Relaxed surfaces of Zr5NiCo4 (Cmcm)

Miller indices refer to the conventional cell with roughly a = 16.2 Å, b = 9.8 Å, c = 4.2 Å. A slab's termination, or an adsorbate's site, needn't be the most stable one. Unless it was free, the lattice is the bulk crystal's, which may come from another functional.

A (010) slab (16 Co, 4 Ni and 20 Zr atoms), relaxed in r2SCAN:
40
Lattice="4.2248 0 0 0 16.0862 0 0 0 22.5428" pbc="T T F"
Zr 3.169 1.652 7.607
Zr 3.169 4.837 7.618
Zr 3.169 8.043 7.621
Zr 3.169 11.25 7.618
Zr 3.169 14.434 7.607
Co 1.056 3.216 8.046
Co 1.056 12.871 8.046
Ni 1.056 0 8.075
Co 1.056 6.448 8.059
Co 1.056 9.638 8.059
Ni 3.169 0 9.599
Co 3.169 3.201 9.679
Co 3.169 6.462 9.703
Co 3.169 9.624 9.703
Co 3.169 12.885 9.679
Zr 1.056 1.641 10.203
Zr 1.056 4.839 10.173
Zr 1.056 8.043 10.169
Zr 1.056 11.247 10.173
Zr 1.056 14.445 10.203
Zr 3.169 6.401 12.339
Zr 3.169 9.685 12.339
Zr 3.169 0 12.374
Zr 3.169 3.203 12.37
Zr 3.169 12.883 12.37
Co 1.056 1.58 12.841
Co 1.056 14.506 12.841
Co 1.056 4.84 12.865
Ni 1.056 8.043 12.943
Co 1.056 11.246 12.865
Co 3.169 1.594 14.486
Co 3.169 4.826 14.497
Ni 3.169 8.043 14.465
Co 3.169 11.26 14.497
Co 3.169 14.492 14.486
Zr 1.056 0 14.922
Zr 1.056 3.205 14.925
Zr 1.056 6.39 14.934
Zr 1.056 9.696 14.934
Zr 1.056 12.881 14.925

A (010) slab with H added as an adsorbate (32 Co, 1 H, 8 Ni and 40 Zr atoms, net moment 0.4 μB), relaxed in r2SCAN with the first 40 atoms held:
81
Lattice="8.4495 0 0 0 16.0862 0 0 0 22.5428" pbc="T T F"
Zr 3.169 1.652 6.357
Zr 7.393 1.652 6.357
Zr 3.169 4.837 6.368
Zr 7.393 4.837 6.368
Zr 3.169 8.043 6.371
Zr 7.393 8.043 6.371
Zr 3.169 11.25 6.368
Zr 7.393 11.25 6.368
Zr 3.169 14.434 6.357
Zr 7.393 14.434 6.357
Ni 1.056 0 6.825
Ni 5.281 0 6.825
Co 1.056 3.216 6.796
Co 5.281 3.216 6.796
Co 1.056 6.448 6.809
Co 5.281 6.448 6.809
Co 1.056 9.638 6.809
Co 5.281 9.638 6.809
Co 1.056 12.871 6.796
Co 5.281 12.871 6.796
Ni 3.169 0 8.349
Ni 7.393 0 8.349
Co 3.169 3.201 8.429
Co 7.393 3.201 8.429
Co 3.169 12.885 8.429
Co 7.393 12.885 8.429
Co 3.169 6.462 8.453
Co 7.393 6.462 8.453
Co 3.169 9.624 8.453
Co 7.393 9.624 8.453
Zr 1.056 4.839 8.923
Zr 5.281 4.839 8.923
Zr 1.056 8.043 8.919
Zr 5.281 8.043 8.919
Zr 1.056 11.247 8.923
Zr 5.281 11.247 8.923
Zr 1.056 1.641 8.953
Zr 5.281 1.641 8.953
Zr 1.056 14.445 8.953
Zr 5.281 14.445 8.953
Zr 3.17 0.003 11.125
Zr 7.394 0 11.121
Zr 3.161 3.215 11.12
Zr 7.397 3.208 11.121
Zr 3.164 6.387 11.09
Zr 7.395 6.394 11.089
Zr 3.172 9.679 11.091
Zr 7.393 9.679 11.091
Zr 3.168 12.879 11.117
Zr 7.394 12.878 11.115
Co 1.055 1.583 11.591
Co 5.282 1.585 11.591
Co 1.08 4.841 11.65
Co 5.264 4.835 11.632
Co 1.057 11.24 11.612
Co 5.282 11.243 11.613
Co 1.056 14.504 11.586
Co 5.281 14.502 11.589
Ni 1.056 8.035 11.693
Ni 5.286 8.04 11.694
Co 3.162 1.578 13.235
Co 7.397 1.597 13.234
Ni 7.399 8.03 13.214
Ni 3.165 8.053 13.206
Co 7.395 11.256 13.25
Co 3.167 14.494 13.234
Co 7.394 14.486 13.232
Co 7.394 4.828 13.254
Co 3.169 11.248 13.25
Co 3.147 4.821 13.362
Zr 1.049 3.202 13.693
Zr 5.281 3.2 13.684
Zr 1.052 6.385 13.699
Zr 5.283 6.38 13.688
Zr 1.053 9.696 13.683
Zr 5.29 9.695 13.685
Zr 1.055 12.878 13.673
Zr 5.284 12.877 13.672
Zr 1.051 16.08 13.67
Zr 5.286 16.082 13.671
H 4.108 4.812 14.686

A (010) slab with H added as an adsorbate (32 Co, 1 H, 8 Ni and 40 Zr atoms, net moment 0.5 μB), relaxed in r2SCAN with the first 40 atoms held:
81
Lattice="8.4495 0 0 0 16.0862 0 0 0 22.5428" pbc="T T F"
Zr 3.169 1.652 6.357
Zr 7.393 1.652 6.357
Zr 3.169 4.837 6.368
Zr 7.393 4.837 6.368
Zr 3.169 8.043 6.371
Zr 7.393 8.043 6.371
Zr 3.169 11.25 6.368
Zr 7.393 11.25 6.368
Zr 3.169 14.434 6.357
Zr 7.393 14.434 6.357
Ni 1.056 0 6.825
Ni 5.281 0 6.825
Co 1.056 3.216 6.796
Co 5.281 3.216 6.796
Co 1.056 6.448 6.809
Co 5.281 6.448 6.809
Co 1.056 9.638 6.809
Co 5.281 9.638 6.809
Co 1.056 12.871 6.796
Co 5.281 12.871 6.796
Ni 3.169 0 8.349
Ni 7.393 0 8.349
Co 3.169 3.201 8.429
Co 7.393 3.201 8.429
Co 3.169 12.885 8.429
Co 7.393 12.885 8.429
Co 3.169 6.462 8.453
Co 7.393 6.462 8.453
Co 3.169 9.624 8.453
Co 7.393 9.624 8.453
Zr 1.056 4.839 8.923
Zr 5.281 4.839 8.923
Zr 1.056 8.043 8.919
Zr 5.281 8.043 8.919
Zr 1.056 11.247 8.923
Zr 5.281 11.247 8.923
Zr 1.056 1.641 8.953
Zr 5.281 1.641 8.953
Zr 1.056 14.445 8.953
Zr 5.281 14.445 8.953
Zr 3.169 0 11.124
Zr 7.393 0 11.119
Zr 3.167 3.21 11.122
Zr 7.393 3.212 11.118
Zr 3.175 6.414 11.088
Zr 7.386 6.412 11.096
Zr 3.175 9.672 11.088
Zr 7.386 9.674 11.096
Zr 3.167 12.876 11.122
Zr 7.393 12.874 11.118
Co 1.055 1.58 11.589
Co 5.282 1.58 11.588
Co 1.054 4.856 11.608
Co 5.284 4.854 11.614
Co 1.054 11.23 11.608
Co 5.284 11.233 11.614
Co 1.055 14.506 11.589
Co 5.282 14.506 11.588
Ni 1.076 8.043 11.703
Ni 5.246 8.043 11.73
Co 3.169 1.604 13.238
Co 7.394 1.598 13.234
Co 3.174 4.801 13.239
Ni 7.392 8.043 13.237
Co 3.174 11.285 13.239
Co 3.169 14.482 13.238
Co 7.394 14.488 13.234
Co 7.394 4.837 13.253
Ni 3.194 8.043 13.339
Co 7.394 11.25 13.253
Zr 1.052 0 13.665
Zr 5.284 0 13.667
Zr 1.05 3.21 13.673
Zr 5.291 3.203 13.672
Zr 1.073 6.397 13.703
Zr 5.293 6.377 13.707
Zr 1.073 9.689 13.703
Zr 5.293 9.709 13.707
Zr 1.05 12.877 13.673
Zr 5.291 12.883 13.672
H 2.3 8.043 14.678

A (010) slab with O added as an adsorbate (32 Co, 8 Ni, 1 O and 40 Zr atoms, net moment 1 μB), relaxed in r2SCAN with the first 40 atoms held:
81
Lattice="8.4495 0 0 0 16.0862 0 0 0 22.5428" pbc="T T F"
Zr 3.169 1.652 6.357
Zr 7.393 1.652 6.357
Zr 3.169 4.837 6.368
Zr 7.393 4.837 6.368
Zr 3.169 8.043 6.371
Zr 7.393 8.043 6.371
Zr 3.169 11.25 6.368
Zr 7.393 11.25 6.368
Zr 3.169 14.434 6.357
Zr 7.393 14.434 6.357
Ni 1.056 0 6.825
Ni 5.281 0 6.825
Co 1.056 3.216 6.796
Co 5.281 3.216 6.796
Co 1.056 6.448 6.809
Co 5.281 6.448 6.809
Co 1.056 9.638 6.809
Co 5.281 9.638 6.809
Co 1.056 12.871 6.796
Co 5.281 12.871 6.796
Ni 3.169 0 8.349
Ni 7.393 0 8.349
Co 3.169 3.201 8.429
Co 7.393 3.201 8.429
Co 3.169 12.885 8.429
Co 7.393 12.885 8.429
Co 3.169 6.462 8.453
Co 7.393 6.462 8.453
Co 3.169 9.624 8.453
Co 7.393 9.624 8.453
Zr 1.056 4.839 8.923
Zr 5.281 4.839 8.923
Zr 1.056 8.043 8.919
Zr 5.281 8.043 8.919
Zr 1.056 11.247 8.923
Zr 5.281 11.247 8.923
Zr 1.056 1.641 8.953
Zr 5.281 1.641 8.953
Zr 1.056 14.445 8.953
Zr 5.281 14.445 8.953
Zr 3.166 3.227 11.137
Zr 7.403 3.175 11.098
Zr 3.174 6.398 11.115
Zr 7.393 6.439 11.068
Zr 3.161 9.679 11.097
Zr 7.393 9.691 11.095
Zr 3.168 12.874 11.119
Zr 7.392 12.874 11.119
Zr 3.166 16.083 11.12
Zr 7.39 16.068 11.12
Co 1.057 1.552 11.58
Co 5.28 1.566 11.585
Co 5.268 4.845 11.638
Co 1.064 4.855 11.628
Co 1.054 11.244 11.619
Co 5.277 11.241 11.613
Co 1.055 14.492 11.594
Co 5.277 14.494 11.586
Ni 1.054 8.058 11.685
Ni 5.276 8.071 11.694
Co 7.351 4.836 13.103
Co 3.171 1.59 13.212
Co 7.381 1.563 13.23
Ni 3.163 8.044 13.215
Ni 7.378 8.073 13.227
Co 3.166 14.484 13.233
Co 7.389 14.485 13.237
Co 3.164 11.259 13.26
Co 7.39 11.258 13.261
Co 3.262 4.841 13.354
Zr 5.312 3.186 13.664
Zr 5.324 6.419 13.687
Zr 1.054 9.704 13.697
Zr 5.271 9.712 13.697
Zr 1.05 12.876 13.681
Zr 5.279 12.876 13.677
Zr 1.056 16.079 13.668
Zr 5.277 16.065 13.67
Zr 1.057 3.231 13.757
Zr 1.029 6.375 13.789
O 1.846 4.816 14.774

A (010) slab with O added as an adsorbate (32 Co, 8 Ni, 1 O and 40 Zr atoms, net moment 0.4 μB), relaxed in r2SCAN with the first 40 atoms held:
81
Lattice="8.4495 0 0 0 16.0862 0 0 0 22.5428" pbc="T T F"
Zr 3.169 1.652 6.357
Zr 7.393 1.652 6.357
Zr 3.169 4.837 6.368
Zr 7.393 4.837 6.368
Zr 3.169 8.043 6.371
Zr 7.393 8.043 6.371
Zr 3.169 11.25 6.368
Zr 7.393 11.25 6.368
Zr 3.169 14.434 6.357
Zr 7.393 14.434 6.357
Ni 1.056 0 6.825
Ni 5.281 0 6.825
Co 1.056 3.216 6.796
Co 5.281 3.216 6.796
Co 1.056 6.448 6.809
Co 5.281 6.448 6.809
Co 1.056 9.638 6.809
Co 5.281 9.638 6.809
Co 1.056 12.871 6.796
Co 5.281 12.871 6.796
Ni 3.169 0 8.349
Ni 7.393 0 8.349
Co 3.169 3.201 8.429
Co 7.393 3.201 8.429
Co 3.169 12.885 8.429
Co 7.393 12.885 8.429
Co 3.169 6.462 8.453
Co 7.393 6.462 8.453
Co 3.169 9.624 8.453
Co 7.393 9.624 8.453
Zr 1.056 4.839 8.923
Zr 5.281 4.839 8.923
Zr 1.056 8.043 8.919
Zr 5.281 8.043 8.919
Zr 1.056 11.247 8.923
Zr 5.281 11.247 8.923
Zr 1.056 1.641 8.953
Zr 5.281 1.641 8.953
Zr 1.056 14.445 8.953
Zr 5.281 14.445 8.953
Zr 3.168 0 11.116
Zr 7.391 0 11.12
Zr 3.166 3.206 11.112
Zr 7.396 3.205 11.116
Zr 3.175 6.401 11.093
Zr 7.388 6.414 11.109
Zr 3.175 9.686 11.093
Zr 7.388 9.672 11.109
Zr 3.166 12.881 11.112
Zr 7.396 12.881 11.116
Co 1.055 1.573 11.592
Co 5.28 1.575 11.585
Co 1.055 4.828 11.593
Co 5.277 4.823 11.604
Co 1.055 11.258 11.593
Co 5.277 11.264 11.604
Co 1.055 14.513 11.592
Co 5.28 14.512 11.585
Ni 1.049 8.043 11.68
Ni 5.324 8.043 11.718
Co 3.166 1.595 13.231
Co 7.392 1.599 13.234
Co 7.385 4.8 13.221
Ni 3.207 8.043 13.154
Co 7.385 11.286 13.221
Co 3.166 14.491 13.231
Co 7.392 14.487 13.234
Co 3.173 4.812 13.25
Ni 7.291 8.043 13.332
Co 3.173 11.274 13.25
Zr 1.059 0 13.667
Zr 5.278 0 13.664
Zr 1.057 3.214 13.667
Zr 5.271 3.188 13.668
Zr 5.251 6.361 13.682
Zr 5.251 9.725 13.682
Zr 1.057 12.872 13.667
Zr 5.271 12.899 13.668
Zr 1.024 6.44 13.793
Zr 1.024 9.646 13.793
O 0.257 8.043 14.772
